Relaxed structures: ScV4N5

One point defect at a time was put into ScV4N5: N vacancy (4-fold site); V vacancy. The perfect cell has 30 atoms. Its lattice was held, and the atoms relaxed.

ScV4N5 (P4/mmm), relaxed in PBEsol (Quantum ESPRESSO):
{"group": "P4/mmm", "cell": {"a": 7.031, "c": 3.033}, "sites": [["N", "1a", 0, 0, 0], ["N", "4k", 0.2848, 0.2848, 0.5], ["Sc", "1d", 0.5, 0.5, 0.5], ["V", "4j", 0.189, 0.189, 0]]}

A neutral N vacancy (4-fold site) in ScV4N5 (P4/mmm), 30-atom cell, spin-polarized, relaxed in PBEsol (Quantum ESPRESSO):
{"group": "P4/mmm", "cell": {"a": 7.031, "c": 9.098}, "sites": [["N", "2g", 0, 0, 0.3154], ["N", "4k", 0.2838, 0.2838, 0.5], ["N", "8r", 0.2823, 0.2823, 0.1641], ["Sc", "1d", 0.5, 0.5, 0.5], ["Sc", "2h", 0.5, 0.5, 0.1648], ["V", "4j", 0.1843, 0.1843, 0], ["V", "8r", 0.1892, 0.1892, 0.3322]]}
